Relaxed structures from a DFT study of Mg in place of Al paired with Hf in place of Al at the 180° domain wall on (21-30) in wurtzite AlN

They can include metastable forms and reference structures, such as a clean host or a free molecule. Learned potentials proposed many of the starting structures, and made any amorphous part.

The defect with the wall at one place (Al106HfMgN108), relaxed in r2SCAN+rVV10:
216
Lattice="9.9454 0 0 0 8.2116 0 -0.0002 2.931 27.5021" pbc="T T T"
N 2.639 0.242 0.387
N 7.613 0.245 0.393
Al 4.552 0.253 0.39
Al 9.526 0.256 0.394
N 0.153 1.984 0.729
Al 2.067 1.972 0.726
N 5.124 1.983 0.726
Al 7.038 1.972 0.729
N 2.635 5.529 1.409
Al 4.554 5.53 1.414
N 7.609 5.53 1.415
Al 9.528 5.532 1.42
N 0.166 7.28 1.722
Al 2.051 7.274 1.709
N 5.138 7.279 1.719
Al 7.024 7.274 1.711
N 2.65 2.592 2.398
Al 4.539 2.589 2.39
N 7.622 2.593 2.399
Al 9.512 2.59 2.392
N 0.165 4.341 2.738
Al 2.054 4.347 2.726
N 5.136 4.341 2.735
Al 7.026 4.347 2.728
N 2.645 7.869 3.407
Al 4.541 7.87 3.409
N 7.618 7.869 3.409
Al 9.513 7.871 3.41
N 0.159 1.415 3.748
Al 2.056 1.413 3.745
N 5.132 1.415 3.746
Al 7.029 1.414 3.745
N 2.646 4.933 4.422
Al 4.541 4.932 4.422
N 7.619 4.933 4.423
Al 9.514 4.932 4.424
N 0.16 6.691 4.757
Al 2.058 6.692 4.753
N 5.132 6.69 4.756
Al 7.03 6.692 4.753
N 2.646 2.002 5.438
Al 4.544 2 5.435
N 7.619 2.002 5.438
Al 9.517 2.001 5.436
N 0.16 3.759 5.772
Al 2.055 3.76 5.766
N 5.132 3.759 5.771
Al 7.028 3.761 5.765
N 2.646 7.277 6.447
Al 4.543 7.278 6.443
N 7.619 7.277 6.447
Al 9.515 7.279 6.443
N 0.159 0.823 6.787
Al 2.054 0.822 6.779
N 5.132 0.823 6.786
Al 7.027 0.822 6.778
Al 4.54 4.345 7.461
Al 9.514 4.346 7.462
N 2.651 4.351 7.458
N 7.624 4.351 7.456
N 0.164 6.1 7.795
Al 2.053 6.102 7.798
N 5.136 6.1 7.796
Al 7.026 6.103 7.796
N 2.653 1.412 8.474
Al 4.538 1.417 8.478
N 7.626 1.413 8.473
Al 9.512 1.419 8.479
N 0.151 3.163 8.783
Al 2.07 3.161 8.774
N 5.121 3.162 8.782
Al 7.04 3.161 8.768
N 2.639 6.707 9.468
Al 4.553 6.72 9.461
N 7.613 6.709 9.464
Al 9.527 6.722 9.461
N 0.155 8.45 9.805
Al 2.068 8.437 9.798
N 5.126 8.448 9.805
Al 7.039 8.437 9.794
N 7.14 3.766 10.542
Al 0.256 3.776 10.552
N 2.169 3.763 10.553
Al 5.226 3.774 10.553
Al 2.741 5.491 10.896
N 4.655 5.504 10.894
Al 7.713 5.493 10.888
N 9.628 5.505 10.892
Al 0.255 9.049 11.579
N 2.174 9.046 11.577
Al 5.225 9.049 11.579
N 7.145 9.047 11.571
Al 2.757 2.58 11.873
N 4.641 2.586 11.879
Al 7.732 2.582 11.851
N 9.616 2.587 11.875
Al 0.271 6.11 12.557
N 2.161 6.11 12.568
Al 5.242 6.109 12.558
N 7.131 6.115 12.559
Al 2.755 7.866 12.898
N 4.648 7.862 12.907
Al 7.728 7.867 12.89
N 9.617 7.862 12.903
N 7.134 3.18 13.536
Al 0.275 3.181 13.561
N 2.167 3.175 13.571
Al 5.239 3.178 13.565
Al 2.754 4.931 13.918
N 4.651 4.932 13.915
Al 7.728 4.928 13.896
N 9.624 4.932 13.91
N 2.163 8.449 14.596
Al 0.269 8.45 14.594
Al 5.24 8.452 14.597
N 7.143 8.459 14.599
Al 2.749 1.998 14.921
N 4.643 1.999 14.913
Al 7.739 2.018 14.867
N 9.633 2.009 14.907
Al 0.274 5.507 15.604
N 2.165 5.513 15.611
Al 5.235 5.518 15.605
N 7.134 5.518 15.578
Al 7.741 7.245 15.912
Al 2.749 7.274 15.946
N 4.642 7.274 15.938
N 9.633 7.262 15.939
N 7.09 2.681 16.508
Al 0.3 2.594 16.601
N 2.201 2.583 16.628
Al 5.193 2.621 16.591
N 9.629 4.345 16.969
Al 2.746 4.357 16.985
N 4.641 4.365 16.976
Al 7.734 4.396 16.954
N 7.091 7.705 17.624
Al 0.3 7.842 17.636
Al 5.191 7.806 17.648
N 2.2 7.861 17.649
N 9.637 9.588 17.868
Al 2.796 9.625 18.003
N 4.76 9.621 17.981
Hf 7.637 9.624 18.002
Al 0.26 4.936 18.694
N 2.16 4.929 18.674
Al 5.234 4.926 18.686
N 7.129 4.89 18.669
Al 7.738 6.629 19.046
Al 2.74 6.684 19.035
N 4.637 6.682 19.029
N 9.627 6.713 19.005
Mg 0.299 10.212 19.735
N 2.339 10.201 19.691
Al 5.162 10.221 19.763
N 7.087 10.245 19.855
Al 2.758 3.761 20.045
N 4.657 3.789 20.053
Al 7.731 3.798 20.103
N 9.58 3.876 20.064
Al 0.252 7.269 20.744
N 2.156 7.267 20.72
Al 5.232 7.263 20.732
N 7.128 7.257 20.714
Al 2.757 9.026 21.07
N 4.657 9.011 21.095
Al 7.729 9.009 21.148
N 9.578 8.955 21.16
Al 0.256 4.347 21.745
N 2.159 4.34 21.738
Al 5.23 4.351 21.759
N 7.118 4.362 21.779
Al 2.739 6.099 22.083
N 4.638 6.105 22.089
Al 7.73 6.107 22.103
N 9.62 6.097 22.107
Al 0.252 9.603 22.777
N 2.158 9.616 22.762
Al 5.23 9.617 22.785
N 7.119 9.621 22.811
Al 2.741 3.166 23.09
N 4.639 3.168 23.099
Al 7.722 3.17 23.11
N 9.617 3.164 23.102
Al 0.26 6.693 23.786
N 2.158 6.686 23.778
Al 5.23 6.692 23.78
N 7.128 6.695 23.787
Al 2.744 8.444 24.115
N 4.639 8.444 24.131
Al 7.728 8.445 24.142
N 9.62 8.443 24.154
Al 0.262 3.753 24.794
N 2.153 3.759 24.787
Al 5.234 3.755 24.795
N 7.125 3.763 24.8
Al 2.75 5.511 25.13
N 4.64 5.51 25.129
Al 7.724 5.514 25.137
N 9.613 5.508 25.135
Al 0.269 9.042 25.83
N 2.154 9.036 25.812
Al 5.237 9.04 25.821
N 7.122 9.037 25.827
Al 2.735 10.784 26.108
N 4.654 10.786 26.119
Al 7.709 10.785 26.117
N 9.629 10.788 26.125
Al 0.252 6.131 26.799
N 2.167 6.118 26.8
Al 5.224 6.13 26.797
N 7.138 6.12 26.805
Al 2.739 7.848 27.134
Al 7.712 7.849 27.143
N 4.651 7.858 27.144
N 9.626 7.859 27.152

The defect with the wall at one place (Al106HfMgN108), relaxed in r2SCAN+rVV10:
216
Lattice="9.9454 0 0 0 8.2116 0 -0.0002 2.931 27.5021" pbc="T T T"
N 7.619 0.248 0.347
N 2.648 0.246 0.36
Al 4.559 0.258 0.363
Al 9.534 0.257 0.353
N 0.159 1.986 0.696
Al 2.074 1.974 0.702
N 5.132 1.988 0.702
Al 7.047 1.976 0.694
N 2.643 5.529 1.384
Al 4.56 5.532 1.39
N 7.615 5.53 1.376
Al 9.536 5.532 1.381
N 0.176 7.28 1.674
Al 2.06 7.275 1.68
N 5.144 7.281 1.692
Al 7.028 7.275 1.656
N 2.655 2.594 2.374
Al 4.544 2.593 2.367
N 7.629 2.598 2.364
Al 9.52 2.592 2.361
N 0.168 4.344 2.706
Al 2.059 4.349 2.705
N 5.144 4.346 2.718
Al 7.035 4.351 2.697
N 7.624 7.876 3.338
N 2.654 7.87 3.378
Al 4.544 7.874 3.381
Al 9.521 7.874 3.357
N 0.166 1.411 3.711
Al 2.063 1.413 3.724
N 5.137 1.418 3.724
Al 7.033 1.412 3.7
N 2.653 4.933 4.404
Al 4.544 4.934 4.408
N 7.621 4.943 4.405
Al 9.527 4.935 4.399
N 0.171 6.699 4.69
Al 2.062 6.694 4.726
N 5.134 6.699 4.742
Al 7.031 6.714 4.673
N 2.655 1.997 5.417
Al 4.544 1.997 5.418
N 7.624 2.001 5.382
Al 9.524 1.993 5.402
N 0.172 3.739 5.723
Al 7.028 3.728 5.718
Al 2.061 3.754 5.752
N 5.133 3.761 5.766
N 7.668 7.381 6.313
N 2.622 7.283 6.432
Al 4.506 7.296 6.423
Al 9.577 7.307 6.381
N 0.168 0.849 6.776
Al 2.06 0.841 6.788
N 5.138 0.827 6.779
Al 7.034 0.88 6.76
N 7.663 4.184 7.432
Al 9.576 4.296 7.432
N 2.624 4.335 7.458
Al 4.506 4.315 7.464
N 0.109 6.07 7.671
Al 2.011 6.101 7.793
N 5.061 6.105 7.797
Hf 7.12 6.105 7.8
N 2.663 1.413 8.472
Al 4.545 1.408 8.488
N 7.614 1.367 8.484
Al 9.531 1.414 8.501
N 0.164 3.181 8.825
Al 2.055 3.162 8.838
N 5.141 3.172 8.821
Al 7.036 3.111 8.854
N 2.601 6.682 9.503
Al 4.505 6.694 9.54
N 7.543 6.713 9.633
Mg 9.608 6.695 9.562
Al 2.053 8.475 9.858
N 5.115 8.456 9.851
Al 7.018 8.47 9.898
N 0.206 8.587 9.877
N 2.66 3.735 10.523
Al 4.545 3.746 10.534
N 7.616 3.745 10.526
Al 9.534 3.742 10.553
Al 2.051 5.491 10.896
N 5.115 5.508 10.877
Al 7.019 5.496 10.933
N 0.205 5.416 10.988
N 2.662 9.034 11.556
Al 4.546 9.037 11.559
N 7.62 9.047 11.57
Al 9.53 9.041 11.555
N 0.161 2.574 11.919
Al 2.053 2.577 11.891
N 5.143 2.584 11.889
Al 7.038 2.586 11.907
N 2.662 6.101 12.579
Al 4.547 6.1 12.581
N 7.62 6.093 12.603
Al 9.531 6.078 12.592
N 0.161 7.853 12.909
Al 2.057 7.858 12.899
N 5.143 7.86 12.903
Al 7.04 7.859 12.912
N 2.651 3.168 13.581
Al 4.546 3.17 13.581
N 7.624 3.171 13.595
Al 9.525 3.174 13.595
Al 2.056 4.925 13.924
N 5.137 4.924 13.93
Al 7.032 4.922 13.943
N 0.164 4.922 13.966
Al 4.545 8.446 14.599
Al 9.521 8.444 14.602
N 2.655 8.451 14.594
N 7.629 8.452 14.603
N 0.168 1.987 14.943
Al 2.057 1.992 14.937
N 5.141 1.99 14.933
Al 7.031 1.992 14.943
N 2.658 5.516 15.618
Al 4.541 5.521 15.624
N 7.629 5.516 15.631
Al 9.515 5.521 15.64
N 0.153 7.267 15.932
Al 2.072 7.264 15.916
N 5.127 7.266 15.925
Al 7.046 7.265 15.921
N 2.643 2.599 16.606
Al 4.557 2.611 16.601
N 7.615 2.598 16.611
Al 9.531 2.61 16.607
Al 2.07 4.329 16.941
N 5.129 4.34 16.949
Al 7.043 4.327 16.947
N 0.157 4.337 16.959
Al 0.259 7.878 17.702
N 2.172 7.866 17.696
Al 5.228 7.877 17.699
N 7.141 7.866 17.699
Al 2.744 9.595 18.034
N 4.658 9.607 18.034
Al 7.716 9.594 18.037
N 9.63 9.606 18.038
Al 0.258 4.942 18.728
N 2.177 4.941 18.718
Al 5.226 4.943 18.723
N 7.145 4.941 18.721
Al 2.759 6.686 19.017
N 4.644 6.691 19.028
Al 7.731 6.685 19.018
N 9.617 6.691 19.03
Al 0.272 10.213 19.7
N 2.161 10.215 19.706
Al 5.244 10.213 19.698
N 7.133 10.215 19.707
Al 2.757 3.759 20.035
N 4.647 3.753 20.044
Al 7.729 3.758 20.035
N 9.619 3.753 20.046
Al 0.27 7.282 20.718
N 2.166 7.281 20.715
Al 5.243 7.282 20.717
N 7.139 7.281 20.716
Al 2.755 9.037 21.053
N 4.652 9.039 21.055
Al 7.728 9.037 21.053
N 9.625 9.038 21.056
Al 0.27 4.344 21.731
N 2.166 4.345 21.731
Al 5.242 4.344 21.731
N 7.138 4.345 21.73
Al 2.754 6.104 22.061
N 4.652 6.103 22.065
Al 7.727 6.104 22.061
N 9.625 6.102 22.065
Al 0.269 9.624 22.744
N 2.167 9.626 22.746
Al 5.241 9.624 22.744
N 7.139 9.626 22.746
Al 2.757 3.173 23.075
N 4.652 3.172 23.081
Al 7.73 3.173 23.073
N 9.625 3.171 23.079
Al 0.27 6.691 23.751
N 2.167 6.689 23.756
Al 5.243 6.691 23.752
N 7.139 6.689 23.754
Al 2.758 8.446 24.088
N 4.654 8.447 24.096
Al 7.731 8.445 24.086
N 9.627 8.447 24.094
Al 0.273 3.758 24.768
N 2.163 3.764 24.767
Al 5.245 3.758 24.771
N 7.134 3.764 24.763
Al 2.76 5.515 25.107
N 4.649 5.513 25.105
Al 7.733 5.515 25.104
N 9.622 5.512 25.103
Al 0.276 9.042 25.786
N 2.161 9.037 25.783
Al 5.247 9.043 25.789
N 7.133 9.037 25.78
Al 2.745 10.786 26.084
N 4.664 10.788 26.094
Al 7.718 10.785 26.075
N 9.637 10.786 26.087
Al 0.262 6.133 26.768
N 2.176 6.121 26.776
Al 5.231 6.134 26.77
N 7.145 6.122 26.771
Al 7.72 7.85 27.102
Al 2.746 7.851 27.108
N 4.66 7.863 27.117
N 9.632 7.861 27.11

The defect with the wall at one place (Al106HfMgN108), relaxed in r2SCAN+rVV10:
216
Lattice="9.9454 0 0 0 8.2116 0 -0.0002 2.931 27.5021" pbc="T T T"
N 2.641 0.241 0.374
N 7.614 0.242 0.375
Al 4.555 0.252 0.376
Al 9.528 0.253 0.378
N 0.155 1.982 0.713
Al 2.069 1.97 0.712
N 5.127 1.982 0.711
Al 7.04 1.971 0.712
N 2.638 5.528 1.394
Al 4.557 5.53 1.398
N 7.611 5.529 1.394
Al 9.53 5.531 1.399
N 0.168 7.278 1.706
Al 2.053 7.272 1.694
N 5.141 7.278 1.705
Al 7.026 7.273 1.694
N 2.651 2.591 2.383
Al 4.54 2.589 2.373
N 7.625 2.592 2.38
Al 9.514 2.589 2.375
N 0.166 4.341 2.72
Al 2.056 4.346 2.711
N 5.138 4.34 2.719
Al 7.029 4.346 2.709
N 2.647 7.867 3.393
Al 4.542 7.868 3.393
N 7.619 7.868 3.392
Al 9.515 7.869 3.395
N 0.161 1.415 3.73
Al 2.057 1.412 3.728
N 5.134 1.414 3.728
Al 7.03 1.413 3.724
N 2.647 4.931 4.407
Al 4.543 4.929 4.406
N 7.621 4.932 4.405
Al 9.516 4.931 4.408
N 0.161 6.689 4.742
Al 2.059 6.69 4.739
N 5.133 6.688 4.74
Al 7.031 6.689 4.737
N 2.647 2.001 5.42
Al 4.544 2 5.415
N 7.621 2.004 5.413
Al 9.519 2.001 5.418
Al 7.03 3.761 5.749
N 0.161 3.76 5.76
Al 2.056 3.759 5.753
N 5.134 3.758 5.757
N 2.647 7.273 6.434
Al 4.544 7.274 6.428
N 7.619 7.274 6.432
Al 9.516 7.277 6.429
Al 7.03 0.821 6.745
N 0.16 0.822 6.766
Al 2.054 0.82 6.76
N 5.134 0.821 6.762
N 2.651 4.348 7.446
Al 4.541 4.342 7.448
N 7.625 4.351 7.444
Al 9.516 4.345 7.453
N 0.16 6.103 7.786
Al 2.05 6.099 7.785
N 5.141 6.096 7.783
Al 7.031 6.102 7.787
N 2.653 1.412 8.45
Al 4.53 1.419 8.447
N 7.63 1.413 8.431
Al 9.519 1.418 8.46
Al 7.04 3.154 8.75
N 0.152 3.161 8.773
Al 2.071 3.158 8.765
N 5.121 3.156 8.771
Al 4.542 6.706 9.446
N 2.632 6.696 9.456
N 7.618 6.72 9.466
Al 9.544 6.731 9.461
Al 7.008 8.451 9.728
Al 2.091 8.437 9.783
N 5.1 8.442 9.773
N 0.18 8.463 9.786
N 2.171 3.75 10.548
Al 5.226 3.767 10.547
N 7.142 3.757 10.519
Al 0.264 3.76 10.552
Al 2.736 5.481 10.888
N 4.646 5.494 10.876
Al 7.731 5.458 10.854
N 9.639 5.49 10.876
Al 5.167 9.076 11.537
N 7.093 9.147 11.461
N 2.227 9.039 11.566
Al 0.304 9.063 11.562
Al 2.753 2.592 11.899
N 4.637 2.606 11.896
Al 7.74 2.633 11.871
N 9.625 2.588 11.894
N 7.087 5.95 12.544
Al 5.194 6.047 12.564
Al 0.304 6.086 12.552
N 2.195 6.103 12.569
N 9.64 7.83 12.79
Al 2.8 7.863 12.921
N 4.751 7.855 12.903
Hf 7.642 7.866 12.915
N 7.13 3.136 13.59
Al 0.262 3.183 13.621
N 2.161 3.17 13.592
Al 5.236 3.169 13.608
N 4.637 4.924 13.948
N 9.627 4.958 13.924
Al 2.74 4.924 13.955
Al 7.738 4.872 13.968
N 2.34 8.44 14.61
Mg 0.301 8.452 14.66
Al 5.163 8.461 14.683
N 7.088 8.486 14.771
Al 2.757 2 14.964
N 4.658 2.029 14.972
Al 7.73 2.04 15.022
N 9.58 2.117 14.984
N 2.156 5.508 15.64
N 7.128 5.499 15.634
Al 0.251 5.511 15.665
Al 5.232 5.504 15.652
Al 2.757 7.268 15.989
N 4.657 7.251 16.014
N 9.577 7.196 16.08
Al 7.728 7.251 16.066
Al 0.255 2.588 16.666
N 2.16 2.58 16.659
Al 5.229 2.592 16.679
N 7.118 2.602 16.7
Al 2.739 4.34 17.004
N 4.637 4.346 17.009
Al 7.729 4.348 17.023
N 9.619 4.338 17.027
Al 0.253 7.844 17.695
N 2.157 7.856 17.681
Al 5.23 7.858 17.703
N 7.118 7.861 17.729
Al 2.739 9.617 18.014
N 4.638 9.619 18.02
Al 7.72 9.622 18.034
N 9.616 9.615 18.024
Al 0.259 4.934 18.707
N 2.156 4.929 18.698
Al 5.229 4.933 18.701
N 7.127 4.938 18.706
Al 2.741 6.688 19.038
N 4.637 6.686 19.049
Al 7.725 6.69 19.064
N 9.618 6.686 19.072
Al 0.258 10.206 19.711
N 2.156 10.207 19.711
Al 5.23 10.208 19.712
N 7.128 10.211 19.723
Al 2.745 3.755 20.046
N 4.643 3.755 20.05
Al 7.719 3.757 20.053
N 9.615 3.753 20.056
Al 0.263 7.277 20.743
N 2.159 7.277 20.734
Al 5.231 7.276 20.734
N 7.126 7.279 20.748
Al 2.746 9.036 21.063
N 4.643 9.036 21.067
Al 7.719 9.037 21.071
N 9.616 9.037 21.072
Al 0.26 4.342 21.742
N 2.158 4.343 21.74
Al 5.233 4.342 21.74
N 7.13 4.345 21.745
Al 2.748 6.101 22.079
N 4.643 6.099 22.084
Al 7.721 6.101 22.087
N 9.617 6.099 22.091
Al 0.26 9.624 22.759
N 2.159 9.624 22.758
Al 5.233 9.623 22.757
N 7.13 9.625 22.763
Al 2.749 3.171 23.087
N 4.645 3.17 23.093
Al 7.722 3.171 23.09
N 9.617 3.171 23.096
Al 0.263 6.689 23.772
N 2.16 6.687 23.772
Al 5.235 6.689 23.768
N 7.131 6.688 23.777
Al 2.751 8.445 24.101
N 4.646 8.446 24.109
Al 7.723 8.445 24.104
N 9.619 8.446 24.111
Al 0.265 3.756 24.786
N 2.155 3.761 24.78
Al 5.238 3.756 24.784
N 7.128 3.762 24.783
Al 2.753 5.513 25.122
N 4.642 5.51 25.12
Al 7.726 5.513 25.124
N 9.615 5.51 25.123
Al 0.269 9.041 25.802
N 2.154 9.035 25.796
Al 5.241 9.041 25.801
N 7.126 9.036 25.798
Al 2.738 10.783 26.096
N 4.657 10.785 26.107
Al 7.711 10.783 26.098
N 9.63 10.785 26.109
Al 0.255 6.131 26.786
N 2.169 6.119 26.79
Al 5.227 6.131 26.784
N 7.141 6.12 26.791
Al 2.74 7.849 27.119
Al 7.713 7.85 27.12
N 4.654 7.86 27.127
N 9.627 7.86 27.128

The defect with the wall at one place (Al106HfMgN108), relaxed in r2SCAN+rVV10:
216
Lattice="9.9454 0 0 0 8.2116 0 -0.0002 2.931 27.5021" pbc="T T T"
N 2.641 0.242 0.374
N 7.614 0.242 0.375
Al 4.555 0.253 0.376
Al 9.528 0.253 0.378
N 0.155 1.983 0.712
Al 2.069 1.971 0.711
N 5.127 1.983 0.71
Al 7.041 1.971 0.711
N 2.638 5.529 1.394
Al 4.557 5.531 1.398
N 7.611 5.53 1.394
Al 9.53 5.531 1.399
N 0.168 7.279 1.707
Al 2.053 7.273 1.694
N 5.141 7.278 1.705
Al 7.026 7.273 1.694
N 2.651 2.592 2.381
Al 4.54 2.59 2.372
N 7.624 2.593 2.379
Al 9.513 2.59 2.373
N 0.165 4.342 2.721
Al 2.056 4.347 2.711
N 5.138 4.341 2.72
Al 7.029 4.347 2.71
N 2.646 7.868 3.392
Al 4.542 7.869 3.393
N 7.619 7.868 3.393
Al 9.515 7.87 3.395
N 0.161 1.415 3.728
Al 2.057 1.413 3.726
N 5.133 1.415 3.726
Al 7.03 1.414 3.722
N 2.647 4.932 4.408
Al 4.542 4.931 4.407
N 7.62 4.933 4.407
Al 9.515 4.932 4.408
N 0.16 6.691 4.744
Al 2.058 6.691 4.739
N 5.133 6.69 4.741
Al 7.031 6.691 4.737
N 2.647 2.002 5.417
Al 4.542 2.001 5.411
N 7.621 2.006 5.41
Al 9.517 2.002 5.414
N 0.16 3.76 5.76
Al 2.057 3.759 5.755
N 5.133 3.757 5.758
Al 7.03 3.761 5.752
N 2.645 7.277 6.435
Al 4.544 7.276 6.43
N 7.619 7.279 6.434
Al 9.517 7.279 6.435
Al 7.029 0.828 6.745
N 0.16 0.827 6.763
Al 2.053 0.826 6.759
N 5.133 0.825 6.759
N 2.647 4.345 7.449
Al 4.544 4.345 7.444
N 7.618 4.347 7.446
Al 9.515 4.348 7.447
N 0.151 6.106 7.794
Al 2.048 6.1 7.779
N 5.138 6.101 7.782
Al 7.034 6.103 7.779
N 2.65 1.419 8.447
Al 4.532 1.416 8.442
N 7.627 1.419 8.429
Al 9.521 1.411 8.456
N 0.164 3.166 8.793
Al 2.051 3.167 8.797
N 5.139 3.162 8.798
Al 7.031 3.164 8.791
N 2.65 6.687 9.468
Al 4.526 6.69 9.467
N 7.62 6.702 9.493
Al 9.522 6.705 9.502
Al 7.007 8.455 9.721
Al 2.089 8.44 9.773
N 5.095 8.439 9.766
N 0.172 8.454 9.779
N 7.632 3.78 10.447
N 2.63 3.76 10.471
Al 4.535 3.773 10.464
Al 9.551 3.788 10.467
N 0.181 5.511 10.811
Al 2.089 5.501 10.803
N 5.1 5.508 10.794
Al 7.006 5.471 10.771
Al 5.17 9.083 11.529
N 7.087 9.149 11.454
N 2.219 9.033 11.559
Al 0.302 9.069 11.551
Al 2.731 2.571 11.931
N 4.643 2.592 11.921
Al 7.723 2.618 11.904
N 9.638 2.577 11.913
N 7.091 5.951 12.578
Al 0.306 6.095 12.595
N 2.229 6.103 12.585
Al 5.164 6.053 12.592
N 9.644 7.829 12.785
Al 2.804 7.86 12.915
N 4.747 7.859 12.897
Hf 7.647 7.857 12.904
N 7.127 3.137 13.599
Al 0.261 3.18 13.617
N 2.155 3.172 13.6
Al 5.238 3.166 13.606
N 9.625 4.954 13.931
Al 2.745 4.923 13.954
N 4.634 4.914 13.955
Al 7.74 4.872 13.97
N 2.339 8.441 14.606
Mg 0.301 8.457 14.658
Al 5.166 8.461 14.679
N 7.092 8.481 14.762
Al 2.759 1.998 14.969
N 4.659 2.027 14.975
Al 7.732 2.034 15.025
N 9.581 2.118 14.986
N 2.157 5.506 15.641
N 7.129 5.495 15.639
Al 0.254 5.509 15.671
Al 5.235 5.501 15.656
N 4.659 7.25 16.01
Al 2.757 7.267 15.986
Al 7.729 7.248 16.063
N 9.579 7.196 16.077
Al 0.256 2.587 16.667
N 2.16 2.579 16.66
Al 5.23 2.59 16.681
N 7.119 2.599 16.701
Al 2.74 4.339 17.005
N 4.638 4.344 17.011
Al 7.73 4.345 17.025
N 9.62 4.336 17.03
Al 0.254 7.843 17.694
N 2.159 7.855 17.679
Al 5.231 7.856 17.701
N 7.119 7.86 17.727
Al 2.74 9.615 18.015
N 4.639 9.617 18.021
Al 7.721 9.619 18.035
N 9.617 9.614 18.024
Al 0.26 4.932 18.709
N 2.158 4.928 18.699
Al 5.23 4.931 18.702
N 7.128 4.936 18.708
Al 2.742 6.687 19.037
N 4.638 6.685 19.048
Al 7.726 6.688 19.063
N 9.619 6.685 19.071
Al 0.259 10.205 19.712
N 2.157 10.206 19.711
Al 5.231 10.206 19.713
N 7.129 10.21 19.723
Al 2.746 3.753 20.047
N 4.643 3.753 20.051
Al 7.72 3.756 20.054
N 9.616 3.752 20.057
Al 0.264 7.277 20.742
N 2.16 7.277 20.733
Al 5.232 7.275 20.733
N 7.127 7.277 20.746
Al 2.747 9.035 21.063
N 4.644 9.034 21.068
Al 7.72 9.036 21.071
N 9.617 9.036 21.072
Al 0.261 4.341 21.743
N 2.158 4.343 21.74
Al 5.234 4.341 21.74
N 7.13 4.344 21.745
Al 2.748 6.1 22.078
N 4.644 6.098 22.083
Al 7.722 6.101 22.086
N 9.618 6.098 22.09
Al 0.261 9.623 22.759
N 2.159 9.623 22.758
Al 5.234 9.622 22.757
N 7.131 9.624 22.763
Al 2.75 3.17 23.087
N 4.645 3.17 23.093
Al 7.723 3.171 23.09
N 9.618 3.17 23.096
Al 0.264 6.689 23.771
N 2.16 6.687 23.771
Al 5.236 6.688 23.767
N 7.132 6.688 23.776
Al 2.751 8.444 24.101
N 4.647 8.445 24.109
Al 7.724 8.444 24.104
N 9.62 8.446 24.111
Al 0.266 3.756 24.786
N 2.156 3.761 24.78
Al 5.238 3.755 24.784
N 7.128 3.762 24.782
Al 2.754 5.513 25.121
N 4.643 5.51 25.119
Al 7.727 5.513 25.123
N 9.616 5.51 25.122
Al 0.269 9.041 25.802
N 2.155 9.035 25.795
Al 5.242 9.041 25.801
N 7.127 9.036 25.797
Al 2.739 10.783 26.096
N 4.658 10.785 26.107
Al 7.711 10.783 26.098
N 9.631 10.785 26.109
Al 0.255 6.132 26.785
N 2.169 6.119 26.789
Al 5.227 6.132 26.783
N 7.141 6.12 26.79
Al 2.741 7.849 27.119
Al 7.714 7.85 27.12
N 4.654 7.86 27.127
N 9.628 7.86 27.128
